Relaxed structures from a DFT study of interstitial W inside the layer in free-standing monolayer 2H-WSe2

They can include metastable forms and reference structures, such as a clean host or a free molecule. Learned potentials proposed many of the starting structures, and made any amorphous part.

A slab (Se72W37, charge +2), relaxed in HSE06:
109
Lattice="19.7233 0 0 -9.8616 17.0809 0 0 0 19" pbc="T T F"
Se 0 2.147 7.697
Se -6.358 13.159 7.696
Se 6.357 13.159 7.695
Se 3.3 1.93 7.842
Se 6.585 1.903 7.84
Se 9.862 1.902 7.833
Se 13.138 1.903 7.84
Se 16.424 1.93 7.842
Se 8.223 4.74 7.832
Se 11.501 4.74 7.833
Se -1.667 4.815 7.833
Se 1.666 4.815 7.833
Se 4.943 4.754 7.831
Se 14.78 4.755 7.832
Se -3.279 7.595 7.826
Se -0.001 7.608 7.83
Se 3.279 7.595 7.825
Se 6.571 7.574 7.831
Se 9.862 7.577 7.839
Se 13.153 7.574 7.832
Se -4.881 10.382 7.833
Se -1.629 10.428 7.83
Se 1.628 10.428 7.829
Se 4.88 10.381 7.832
Se 8.195 10.409 7.841
Se 11.528 10.409 7.841
Se -3.214 13.268 7.833
Se 0 13.275 7.826
Se 3.213 13.268 7.833
Se -4.896 16.125 7.842
Se -1.628 16.136 7.832
Se 1.628 16.136 7.832
Se 4.896 16.125 7.842
Se 9.861 13.241 7.859
Se -8.181 16.153 7.86
Se 8.18 16.153 7.86
W 3.353 0.037 9.501
W 9.862 0.008 9.501
W 16.37 0.037 9.5
W 0.001 0.538 9.5
W 8.226 2.85 9.5
W 11.498 2.85 9.501
W -1.643 2.928 9.501
W 1.643 2.928 9.501
W 4.94 2.866 9.5
W 14.784 2.866 9.501
W 0 5.73 9.501
W 3.308 5.722 9.5
W 6.583 5.687 9.5
W 9.862 5.683 9.5
W 13.141 5.687 9.501
W 16.415 5.722 9.501
W -1.641 8.541 9.501
W 1.64 8.541 9.5
W 4.915 8.506 9.499
W 8.204 8.521 9.499
W 11.519 8.521 9.5
W 14.808 8.507 9.501
W -6.504 11.346 9.5
W 6.503 11.345 9.499
W 9.861 11.309 9.499
W -3.256 11.368 9.501
W 0 11.382 9.501
W 3.255 11.367 9.5
W -7.752 13.963 9.5
W 7.751 13.963 9.499
W -4.861 14.191 9.501
W -1.608 14.236 9.501
W 1.607 14.236 9.5
W 4.86 14.191 9.5
W 9.862 15.182 9.5
W -3.265 17.077 9.501
W 3.265 17.077 9.5
Se 9.861 13.24 11.14
Se -8.181 16.152 11.141
Se 8.18 16.152 11.14
Se 3.3 1.93 11.159
Se 6.585 1.903 11.161
Se 9.862 1.902 11.168
Se 13.138 1.903 11.161
Se 16.424 1.93 11.159
Se 8.223 4.741 11.168
Se 11.5 4.741 11.168
Se -1.667 4.815 11.168
Se 1.667 4.815 11.168
Se 4.943 4.755 11.169
Se 14.78 4.755 11.169
Se -3.28 7.595 11.175
Se 0 7.608 11.171
Se 3.279 7.595 11.175
Se 6.571 7.574 11.168
Se 9.861 7.578 11.16
Se 13.152 7.574 11.169
Se -4.881 10.382 11.168
Se -1.629 10.428 11.171
Se 1.628 10.428 11.171
Se 4.881 10.381 11.167
Se 8.195 10.409 11.158
Se 11.527 10.409 11.158
Se -3.215 13.268 11.168
Se 0 13.275 11.175
Se 3.214 13.268 11.168
Se -4.896 16.125 11.159
Se -1.628 16.136 11.17
Se 1.628 16.136 11.169
Se 4.896 16.124 11.159
Se 0 2.147 11.305
Se -6.358 13.159 11.304
Se 6.358 13.158 11.303

A slab (Se72W37, charge +2, net moment 2 μB), relaxed in HSE06:
109
Lattice="19.7233 0 0 -9.8616 17.0809 0 0 0 19" pbc="T T F"
Se -1.654 4.983 7.743
Se 1.655 4.983 7.744
Se -4.726 16.024 7.729
Se 4.726 16.024 7.728
Se 6.569 1.892 7.842
Se 9.862 1.904 7.833
Se 13.155 1.892 7.841
Se 0.001 2.144 7.801
Se 4.927 4.74 7.842
Se 8.217 4.741 7.84
Se 11.506 4.741 7.839
Se 14.797 4.74 7.841
Se 6.585 7.585 7.832
Se 9.862 7.581 7.834
Se 13.139 7.585 7.831
Se -3.316 7.655 7.833
Se 0.001 7.71 7.824
Se 3.317 7.655 7.833
Se -4.93 10.434 7.828
Se 4.93 10.433 7.828
Se 8.22 10.423 7.837
Se 11.504 10.423 7.836
Se -1.638 10.459 7.822
Se 1.639 10.459 7.822
Se -6.505 13.233 7.817
Se -3.235 13.237 7.827
Se 3.236 13.237 7.827
Se 6.506 13.233 7.817
Se 0 13.276 7.825
Se -8.061 16.038 7.83
Se 8.061 16.037 7.829
Se -1.596 16.118 7.829
Se 1.597 16.118 7.829
Se 3.198 1.841 7.919
Se 16.526 1.84 7.918
Se 9.862 13.284 7.857
W 9.862 0.004 9.5
W 1.356 0.744 9.5
W 18.368 0.744 9.5
W 4.928 2.841 9.501
W 8.216 2.839 9.5
W 11.508 2.839 9.5
W 14.796 2.84 9.499
W -1.613 3.281 9.499
W 1.614 3.281 9.5
W 6.57 5.692 9.5
W 9.862 5.689 9.5
W 13.154 5.692 9.499
W -3.297 5.766 9.499
W 0.001 5.843 9.5
W 3.298 5.766 9.5
W 8.221 8.528 9.5
W 11.504 8.528 9.5
W -1.655 8.595 9.5
W 1.656 8.595 9.5
W 4.957 8.559 9.5
W 14.768 8.559 9.499
W -6.56 11.368 9.5
W -3.273 11.366 9.5
W 0 11.394 9.5
W 3.274 11.366 9.5
W 6.561 11.368 9.5
W 9.862 11.37 9.5
W -8.121 14.132 9.5
W 8.122 14.132 9.5
W -4.85 14.189 9.5
W -1.62 14.217 9.5
W 1.62 14.217 9.5
W 4.851 14.189 9.5
W -6.211 16.801 9.501
W 6.212 16.801 9.499
W -3.23 17.049 9.5
W 3.23 17.049 9.5
Se 3.198 1.841 11.082
Se 16.526 1.841 11.081
Se 9.862 13.284 11.143
Se 6.569 1.892 11.159
Se 9.862 1.904 11.168
Se 13.155 1.892 11.158
Se 0 2.144 11.199
Se 4.927 4.74 11.159
Se 8.218 4.741 11.161
Se 11.507 4.741 11.16
Se 14.798 4.74 11.157
Se 6.585 7.585 11.169
Se 9.862 7.581 11.166
Se 13.139 7.585 11.168
Se -3.316 7.655 11.166
Se 0 7.711 11.176
Se 3.317 7.655 11.167
Se -4.929 10.433 11.171
Se 4.93 10.434 11.172
Se 8.22 10.423 11.164
Se 11.505 10.423 11.163
Se -1.638 10.459 11.177
Se 1.639 10.459 11.177
Se -6.505 13.233 11.183
Se -3.235 13.237 11.173
Se 3.236 13.237 11.173
Se 6.506 13.233 11.183
Se 0 13.276 11.175
Se -8.061 16.038 11.171
Se 8.061 16.037 11.171
Se -1.596 16.118 11.171
Se 1.597 16.118 11.171
Se -1.654 4.984 11.255
Se 1.655 4.984 11.256
Se -4.726 16.024 11.272
Se 4.726 16.024 11.271

A slab (Se72W37, charge +2), relaxed in HSE06:
109
Lattice="19.7233 0 0 -9.8616 17.0809 0 0 0 19" pbc="T T F"
Se -1.652 4.963 7.746
Se 1.653 4.963 7.746
Se -4.688 16.019 7.729
Se 4.689 16.019 7.729
Se 6.578 1.894 7.84
Se 9.862 1.908 7.832
Se 13.146 1.894 7.84
Se 0 2.09 7.796
Se 4.929 4.735 7.844
Se 14.795 4.735 7.844
Se 8.22 4.75 7.84
Se 11.504 4.75 7.84
Se -3.317 7.645 7.835
Se 3.318 7.645 7.835
Se 6.589 7.595 7.833
Se 9.862 7.599 7.836
Se 13.135 7.595 7.833
Se 0 7.695 7.823
Se -4.93 10.436 7.829
Se -1.637 10.445 7.823
Se 1.637 10.445 7.823
Se 4.931 10.436 7.829
Se 8.228 10.456 7.84
Se 11.496 10.456 7.84
Se -6.486 13.25 7.837
Se -3.215 13.225 7.82
Se 3.216 13.225 7.82
Se 0 13.264 7.821
Se 6.487 13.25 7.837
Se -7.975 16.036 7.801
Se 7.975 16.036 7.801
Se -1.586 16.112 7.828
Se 1.586 16.112 7.828
Se 3.199 1.831 7.925
Se 16.525 1.831 7.925
Se 9.862 13.361 7.852
W 9.862 0.003 9.5
W 1.359 0.717 9.5
W 18.364 0.717 9.5
W 4.933 2.832 9.5
W 8.22 2.847 9.5
W 11.504 2.847 9.5
W 14.792 2.832 9.5
W -1.596 3.257 9.5
W 1.597 3.256 9.5
W 6.572 5.699 9.5
W 9.862 5.702 9.5
W 13.152 5.699 9.5
W -3.296 5.752 9.5
W 0 5.828 9.5
W 3.297 5.752 9.5
W -1.653 8.582 9.5
W 1.654 8.582 9.5
W 4.957 8.56 9.5
W 8.222 8.55 9.5
W 11.502 8.55 9.5
W 14.767 8.56 9.5
W -6.559 11.379 9.5
W -3.268 11.36 9.5
W 0 11.383 9.5
W 3.269 11.36 9.5
W 6.56 11.379 9.5
W 9.862 11.43 9.5
W -8.116 14.19 9.5
W -4.802 14.19 9.5
W -1.611 14.206 9.5
W 1.612 14.206 9.5
W 4.802 14.19 9.5
W 8.117 14.19 9.5
W -6.187 16.793 9.5
W 6.188 16.793 9.5
W -3.209 17.051 9.5
W 3.21 17.051 9.5
Se 3.199 1.831 11.075
Se 16.525 1.831 11.075
Se 9.862 13.361 11.148
Se 6.578 1.894 11.16
Se 9.862 1.908 11.168
Se 13.146 1.894 11.16
Se 0 2.09 11.204
Se 4.929 4.735 11.156
Se 14.795 4.735 11.156
Se 8.22 4.75 11.16
Se 11.504 4.75 11.16
Se -3.317 7.645 11.165
Se 3.318 7.645 11.165
Se 6.589 7.595 11.167
Se 9.862 7.599 11.164
Se 13.135 7.595 11.167
Se 0 7.695 11.177
Se -4.93 10.436 11.171
Se -1.637 10.445 11.177
Se 1.637 10.445 11.177
Se 4.931 10.436 11.171
Se 8.228 10.456 11.16
Se 11.496 10.456 11.16
Se -6.486 13.25 11.163
Se -3.215 13.225 11.18
Se 3.216 13.225 11.18
Se 0 13.264 11.179
Se 6.487 13.25 11.163
Se -7.975 16.036 11.199
Se 7.975 16.036 11.199
Se -1.586 16.112 11.172
Se 1.586 16.112 11.172
Se -1.652 4.963 11.254
Se 1.653 4.963 11.254
Se -4.688 16.019 11.271
Se 4.689 16.019 11.271

A slab (Se72W37, charge +1, net moment 1 μB), relaxed in HSE06:
109
Lattice="19.7233 0 0 -9.8616 17.0809 0 0 0 19" pbc="T T F"
Se -1.655 4.991 7.745
Se 1.656 4.991 7.746
Se -4.725 16.019 7.733
Se 4.725 16.018 7.733
Se 6.566 1.889 7.843
Se 9.862 1.901 7.834
Se 13.158 1.889 7.843
Se 0.001 2.163 7.799
Se 4.924 4.736 7.845
Se 8.217 4.739 7.841
Se 11.507 4.739 7.841
Se 14.799 4.736 7.843
Se 6.584 7.585 7.834
Se 9.862 7.582 7.836
Se 13.14 7.585 7.834
Se -3.318 7.659 7.833
Se 0.001 7.715 7.823
Se 3.318 7.659 7.834
Se -4.931 10.437 7.828
Se 4.931 10.437 7.828
Se 8.218 10.426 7.839
Se 11.506 10.427 7.839
Se -1.639 10.459 7.824
Se 1.639 10.459 7.824
Se -6.506 13.243 7.83
Se -3.229 13.234 7.823
Se 3.229 13.234 7.823
Se 6.506 13.243 7.829
Se 0 13.274 7.823
Se -8.064 16.037 7.835
Se 8.065 16.037 7.834
Se -1.598 16.115 7.832
Se 1.598 16.115 7.831
Se 3.194 1.832 7.922
Se 16.53 1.831 7.92
Se 9.862 13.283 7.851
W 9.862 0 9.5
W 1.332 0.762 9.501
W 18.393 0.763 9.5
W 4.923 2.834 9.501
W 8.217 2.837 9.5
W 11.507 2.837 9.5
W 14.801 2.834 9.499
W -1.616 3.287 9.5
W 1.616 3.287 9.501
W 6.569 5.691 9.5
W 9.862 5.689 9.5
W 13.155 5.691 9.5
W -3.3 5.773 9.499
W 3.3 5.773 9.5
W 0 5.853 9.5
W 8.221 8.529 9.5
W 11.503 8.529 9.5
W -1.654 8.596 9.5
W 1.655 8.596 9.5
W 4.956 8.563 9.5
W 14.768 8.563 9.5
W -6.558 11.368 9.5
W -3.273 11.366 9.5
W 0 11.395 9.5
W 3.274 11.367 9.5
W 6.558 11.368 9.5
W 9.862 11.375 9.5
W -8.146 14.142 9.5
W 8.147 14.141 9.5
W -4.826 14.189 9.5
W -1.618 14.211 9.5
W 1.618 14.211 9.5
W 4.827 14.19 9.5
W -6.227 16.79 9.5
W 6.228 16.791 9.5
W -3.23 17.047 9.5
W 3.231 17.047 9.5
Se 3.194 1.832 11.08
Se 16.53 1.832 11.078
Se 9.862 13.283 11.149
Se 6.566 1.889 11.158
Se 9.862 1.901 11.167
Se 13.158 1.89 11.156
Se 0.001 2.162 11.201
Se 4.924 4.736 11.156
Se 8.217 4.739 11.159
Se 11.507 4.739 11.159
Se 14.8 4.736 11.155
Se 6.584 7.585 11.166
Se 9.862 7.582 11.165
Se 13.14 7.585 11.166
Se -3.318 7.659 11.166
Se 0 7.715 11.177
Se 3.318 7.659 11.167
Se -4.931 10.437 11.172
Se 4.931 10.437 11.172
Se 8.218 10.427 11.162
Se 11.506 10.427 11.162
Se -1.639 10.459 11.176
Se 1.639 10.459 11.176
Se -6.505 13.243 11.171
Se -3.229 13.234 11.177
Se 3.23 13.234 11.176
Se 6.506 13.243 11.17
Se 0 13.274 11.177
Se -8.063 16.037 11.166
Se 8.064 16.037 11.165
Se -1.598 16.115 11.169
Se 1.598 16.115 11.169
Se -1.655 4.991 11.254
Se 1.655 4.991 11.255
Se -4.724 16.018 11.267
Se 4.725 16.018 11.267

A slab (Se72W37), relaxed in HSE06:
109
Lattice="19.7233 0 0 -9.8616 17.0809 0 0 0 19" pbc="T T F"
Se -1.656 5.005 7.746
Se 1.659 5.005 7.747
Se -4.746 16.019 7.735
Se 4.745 16.018 7.734
Se 6.559 1.887 7.846
Se 9.862 1.897 7.835
Se 13.164 1.887 7.844
Se 0.003 2.206 7.806
Se 4.921 4.738 7.846
Se 8.215 4.734 7.844
Se 11.509 4.734 7.842
Se 14.803 4.738 7.843
Se 6.581 7.582 7.836
Se 9.862 7.574 7.835
Se 13.143 7.582 7.835
Se -3.318 7.67 7.832
Se 0.001 7.725 7.823
Se 3.319 7.669 7.834
Se -4.934 10.444 7.825
Se 4.934 10.443 7.826
Se 8.212 10.412 7.841
Se 11.512 10.412 7.841
Se -1.64 10.467 7.825
Se 1.64 10.467 7.825
Se -3.24 13.238 7.825
Se 3.24 13.238 7.825
Se 9.862 13.225 7.825
Se -6.537 13.253 7.841
Se 0 13.28 7.824
Se 6.536 13.252 7.84
Se -1.606 16.115 7.835
Se 1.605 16.115 7.834
Se 3.195 1.831 7.921
Se 16.531 1.829 7.918
Se -8.13 16.043 7.853
Se 8.126 16.041 7.851
W 1.317 0.779 9.502
W 18.409 0.777 9.499
W 4.918 2.835 9.502
W 8.215 2.832 9.501
W 11.51 2.832 9.5
W 14.807 2.835 9.499
W -1.63 3.298 9.499
W 1.633 3.3 9.501
W 6.566 5.687 9.501
W 9.862 5.683 9.5
W 13.158 5.687 9.499
W -3.301 5.786 9.499
W 3.302 5.786 9.501
W 0.001 5.866 9.5
W 8.221 8.516 9.5
W 11.503 8.516 9.5
W -1.655 8.605 9.499
W 1.656 8.605 9.5
W 4.955 8.57 9.501
W 14.769 8.57 9.499
W -6.555 11.367 9.5
W -3.278 11.37 9.5
W 0 11.402 9.5
W 3.278 11.37 9.5
W 6.555 11.366 9.5
W 9.862 11.353 9.5
W 8.223 14.117 9.5
W 11.5 14.118 9.501
W -4.838 14.193 9.5
W -1.623 14.211 9.5
W 1.623 14.211 9.5
W 4.838 14.193 9.5
W -6.255 16.783 9.501
W 6.256 16.783 9.5
W -3.243 17.045 9.501
W 3.243 17.045 9.5
W 0 17.079 9.5
Se 3.195 1.831 11.083
Se 16.53 1.83 11.08
Se -8.128 16.043 11.15
Se 8.127 16.042 11.149
Se 6.56 1.887 11.157
Se 9.863 1.897 11.166
Se 13.165 1.887 11.155
Se 0 2.206 11.195
Se 4.921 4.739 11.157
Se 8.215 4.734 11.158
Se 11.51 4.734 11.157
Se 14.804 4.738 11.154
Se 6.581 7.582 11.165
Se 9.862 7.574 11.166
Se 13.143 7.582 11.164
Se -3.318 7.669 11.166
Se 0 7.725 11.176
Se 3.319 7.67 11.168
Se -4.934 10.443 11.174
Se 4.934 10.444 11.175
Se 8.212 10.412 11.16
Se 11.512 10.412 11.159
Se -1.64 10.467 11.175
Se 1.64 10.467 11.175
Se -3.24 13.237 11.176
Se 3.24 13.238 11.175
Se 9.861 13.225 11.176
Se -6.536 13.253 11.16
Se 0 13.28 11.176
Se 6.536 13.252 11.16
Se -1.605 16.115 11.166
Se 1.606 16.115 11.166
Se -1.658 5.005 11.252
Se 1.658 5.007 11.255
Se -4.746 16.018 11.266
Se 4.746 16.018 11.265

A slab (Se72W37, charge -1, net moment 1 μB), relaxed in r2SCAN+rVV10:
109
Lattice="19.7951 0 0 -9.8975 17.143 0 0 0 19" pbc="T T F"
Se -1.666 5.021 7.736
Se 1.668 5.021 7.736
Se -4.764 16.083 7.727
Se 4.767 16.084 7.728
Se 6.58 1.897 7.84
Se 9.899 1.91 7.833
Se 13.217 1.897 7.84
Se 0.001 2.202 7.803
Se 4.928 4.76 7.846
Se 8.241 4.754 7.841
Se 11.556 4.755 7.841
Se 14.869 4.76 7.845
Se 6.603 7.613 7.833
Se 9.898 7.605 7.834
Se 13.194 7.613 7.833
Se -3.323 7.706 7.826
Se 0.001 7.748 7.834
Se 3.325 7.706 7.826
Se -4.947 10.484 7.825
Se -1.642 10.514 7.817
Se 1.644 10.514 7.817
Se 4.95 10.485 7.825
Se 8.243 10.456 7.838
Se 11.554 10.456 7.838
Se -6.549 13.3 7.829
Se -3.251 13.294 7.825
Se 0.001 13.335 7.821
Se 3.254 13.294 7.825
Se 6.551 13.3 7.829
Se 9.899 13.289 7.832
Se -1.61 16.179 7.831
Se 1.613 16.179 7.831
Se 3.208 1.838 7.913
Se 16.589 1.839 7.914
Se -8.154 16.096 7.852
Se 8.157 16.097 7.852
W 9.899 0.003 9.5
W 1.318 0.78 9.5
W 18.479 0.78 9.5
W 4.929 2.843 9.5
W 8.243 2.846 9.5
W 11.555 2.846 9.5
W 14.868 2.843 9.5
W -1.642 3.313 9.5
W 1.645 3.313 9.5
W 6.587 5.713 9.5
W 9.898 5.705 9.5
W 13.21 5.713 9.5
W -3.292 5.824 9.5
W 3.293 5.826 9.5
W 0.001 5.863 9.5
W -4.967 8.602 9.5
W 4.969 8.602 9.5
W 8.249 8.553 9.5
W 11.548 8.553 9.5
W -1.665 8.652 9.5
W 1.668 8.652 9.5
W -6.574 11.415 9.5
W -3.284 11.416 9.5
W 0.001 11.45 9.5
W 3.286 11.416 9.5
W 6.576 11.415 9.5
W 9.899 11.402 9.5
W 8.225 14.169 9.5
W 11.573 14.168 9.5
W -4.859 14.253 9.5
W -1.626 14.27 9.5
W 1.629 14.27 9.5
W 4.862 14.254 9.5
W -6.273 16.852 9.5
W 6.276 16.852 9.5
W -3.257 17.103 9.5
W 3.26 17.104 9.5
Se 3.208 1.838 11.087
Se 16.589 1.839 11.087
Se -8.154 16.096 11.148
Se 8.157 16.097 11.149
Se 6.58 1.897 11.16
Se 9.899 1.91 11.167
Se 13.217 1.897 11.16
Se 0.001 2.202 11.197
Se 4.928 4.76 11.155
Se 8.241 4.754 11.159
Se 11.556 4.755 11.159
Se 14.869 4.76 11.155
Se 6.603 7.613 11.167
Se 9.898 7.605 11.166
Se 13.194 7.613 11.167
Se -3.323 7.706 11.174
Se 0.001 7.748 11.166
Se 3.325 7.706 11.174
Se -4.947 10.484 11.175
Se -1.642 10.514 11.183
Se 1.644 10.514 11.183
Se 4.95 10.485 11.175
Se 8.243 10.456 11.162
Se 11.554 10.456 11.162
Se -6.549 13.3 11.171
Se -3.251 13.294 11.175
Se 0.001 13.335 11.179
Se 3.254 13.294 11.175
Se 6.551 13.3 11.171
Se 9.899 13.289 11.169
Se -1.611 16.179 11.169
Se 1.613 16.179 11.17
Se -1.666 5.021 11.265
Se 1.668 5.021 11.264
Se -4.764 16.083 11.273
Se 4.767 16.084 11.273

A slab (Se72W37, charge -1, net moment 1 μB), relaxed in r2SCAN+rVV10:
109
Lattice="19.7951 0 0 -9.8975 17.143 0 0 0 19" pbc="T T F"
Se -4.767 16.092 7.735
Se 4.769 16.092 7.735
Se 6.594 1.899 7.839
Se 9.899 1.907 7.83
Se 13.204 1.899 7.839
Se 0.001 2.227 7.773
Se 4.944 4.763 7.837
Se 8.247 4.759 7.84
Se 11.55 4.759 7.84
Se 14.853 4.763 7.837
Se -1.668 4.987 7.756
Se 1.67 4.987 7.756
Se 6.606 7.618 7.834
Se 9.899 7.613 7.833
Se 13.191 7.618 7.834
Se -3.325 7.688 7.831
Se 0.001 7.728 7.826
Se 3.328 7.688 7.831
Se -4.948 10.484 7.824
Se -1.644 10.499 7.824
Se 1.646 10.499 7.824
Se 4.95 10.484 7.824
Se 8.246 10.465 7.837
Se 11.552 10.466 7.837
Se -6.553 13.307 7.84
Se -3.251 13.291 7.823
Se 0.001 13.328 7.822
Se 3.253 13.291 7.823
Se 6.555 13.307 7.84
Se 9.899 13.304 7.831
Se -8.129 16.102 7.805
Se 8.131 16.101 7.805
Se -1.61 16.177 7.832
Se 1.612 16.177 7.832
Se 3.245 1.843 7.925
Se 16.553 1.843 7.925
W 9.899 0.002 9.5
W 1.239 0.697 9.5
W 18.559 0.697 9.5
W 8.251 2.848 9.5
W 11.546 2.848 9.5
W 4.953 2.857 9.5
W 14.844 2.857 9.5
W -1.65 3.248 9.5
W 1.652 3.248 9.5
W 6.594 5.716 9.5
W 9.899 5.713 9.5
W 13.203 5.716 9.5
W -3.315 5.799 9.5
W 3.317 5.799 9.5
W 0.001 5.857 9.5
W -4.968 8.602 9.5
W -1.659 8.627 9.5
W 1.661 8.627 9.5
W 4.97 8.602 9.5
W 8.252 8.562 9.5
W 11.546 8.562 9.5
W -6.577 11.415 9.5
W -3.286 11.413 9.5
W 0.001 11.441 9.5
W 3.289 11.413 9.5
W 6.579 11.414 9.5
W 9.899 11.414 9.5
W 8.238 14.199 9.5
W 11.559 14.199 9.5
W -4.852 14.258 9.5
W -1.627 14.265 9.5
W 1.629 14.265 9.5
W 4.854 14.258 9.5
W -6.288 16.862 9.5
W 6.291 16.861 9.5
W -3.251 17.111 9.5
W 3.254 17.111 9.5
Se 3.245 1.843 11.075
Se 16.553 1.843 11.075
Se 6.594 1.899 11.161
Se 9.899 1.907 11.17
Se 13.204 1.899 11.161
Se 0.001 2.227 11.227
Se 4.944 4.763 11.163
Se 8.247 4.759 11.16
Se 11.55 4.759 11.16
Se 14.853 4.763 11.163
Se -1.668 4.987 11.244
Se 1.67 4.987 11.244
Se 6.606 7.618 11.166
Se 9.899 7.613 11.167
Se 13.191 7.618 11.166
Se -3.325 7.688 11.169
Se 0.001 7.728 11.175
Se 3.328 7.688 11.169
Se -4.948 10.484 11.176
Se -1.644 10.499 11.177
Se 1.646 10.499 11.177
Se 4.95 10.484 11.176
Se 8.246 10.466 11.163
Se 11.552 10.466 11.163
Se -6.553 13.307 11.16
Se -3.251 13.291 11.177
Se 0.001 13.328 11.178
Se 3.253 13.291 11.177
Se 6.555 13.307 11.16
Se 9.899 13.304 11.169
Se -8.129 16.102 11.195
Se 8.131 16.101 11.195
Se -1.61 16.177 11.168
Se 1.612 16.177 11.168
Se -4.767 16.092 11.265
Se 4.769 16.092 11.265

A slab (Se72W37, charge -1, net moment 1 μB), relaxed in HSE06:
109
Lattice="19.7233 0 0 -9.8616 17.0809 0 0 0 19" pbc="T T F"
Se -1.665 5.01 7.743
Se 1.648 5.023 7.744
Se -4.735 15.998 7.731
Se 4.755 16.023 7.736
Se 6.555 1.865 7.846
Se 9.859 1.893 7.837
Se 13.166 1.887 7.844
Se 0.007 2.215 7.816
Se 8.196 4.723 7.845
Se 11.501 4.73 7.844
Se 14.8 4.739 7.846
Se 6.572 7.576 7.837
Se 9.854 7.566 7.837
Se 13.139 7.578 7.836
Se -3.318 7.672 7.832
Se 0.001 7.731 7.83
Se 3.313 7.689 7.825
Se -4.931 10.437 7.827
Se 4.935 10.449 7.828
Se 8.209 10.409 7.84
Se 11.509 10.405 7.843
Se -1.637 10.468 7.823
Se 1.642 10.477 7.822
Se -6.525 13.238 7.834
Se -3.232 13.232 7.829
Se 3.248 13.243 7.825
Se 9.868 13.222 7.829
Se 0.009 13.279 7.823
Se 6.54 13.255 7.838
Se -1.594 16.105 7.831
Se 1.614 16.114 7.835
Se 3.181 1.81 7.92
Se 16.532 1.834 7.92
Se 4.889 4.735 7.858
Se -8.113 16.026 7.872
Se 8.14 16.043 7.856
W 1.323 0.784 9.5
W 18.415 0.788 9.5
W 4.911 2.811 9.5
W 8.209 2.821 9.5
W 11.509 2.829 9.5
W 14.807 2.835 9.5
W -1.635 3.309 9.5
W 1.643 3.317 9.5
W 6.552 5.684 9.5
W 9.849 5.673 9.5
W 13.151 5.684 9.5
W -3.304 5.791 9.5
W 3.257 5.826 9.5
W -0.013 5.865 9.5
W 8.214 8.514 9.5
W 11.499 8.509 9.5
W -1.657 8.611 9.5
W 1.663 8.623 9.5
W 4.95 8.574 9.5
W 14.768 8.565 9.5
W 9.858 11.347 9.5
W -6.551 11.359 9.5
W -3.273 11.363 9.5
W 0.004 11.404 9.5
W 3.279 11.376 9.5
W 6.557 11.37 9.5
W 8.221 14.117 9.5
W 11.524 14.093 9.5
W -4.837 14.181 9.5
W -1.608 14.208 9.5
W 1.631 14.211 9.5
W 4.845 14.198 9.5
W -6.231 16.784 9.5
W 6.265 16.787 9.5
W -3.236 17.004 9.5
W 3.25 17.045 9.5
W 0.007 17.074 9.5
Se 3.181 1.81 11.079
Se 16.532 1.834 11.08
Se 4.889 4.735 11.142
Se -8.113 16.026 11.128
Se 8.14 16.043 11.144
Se 6.555 1.865 11.154
Se 9.859 1.893 11.163
Se 13.166 1.887 11.156
Se 0.007 2.215 11.184
Se 8.196 4.723 11.155
Se 11.501 4.73 11.156
Se 14.8 4.739 11.154
Se 6.572 7.576 11.163
Se 9.854 7.566 11.163
Se 13.139 7.578 11.164
Se -3.318 7.672 11.168
Se 0.001 7.731 11.169
Se 3.313 7.689 11.175
Se -4.931 10.437 11.173
Se 4.935 10.449 11.172
Se 8.209 10.409 11.159
Se 11.509 10.405 11.157
Se -1.637 10.468 11.177
Se 1.642 10.477 11.178
Se -6.525 13.238 11.166
Se -3.232 13.232 11.171
Se 3.248 13.243 11.175
Se 9.868 13.222 11.171
Se 0.009 13.279 11.177
Se 6.54 13.255 11.162
Se -1.594 16.105 11.169
Se 1.614 16.114 11.165
Se -1.665 5.01 11.257
Se 1.648 5.023 11.256
Se -4.735 15.998 11.269
Se 4.755 16.023 11.264
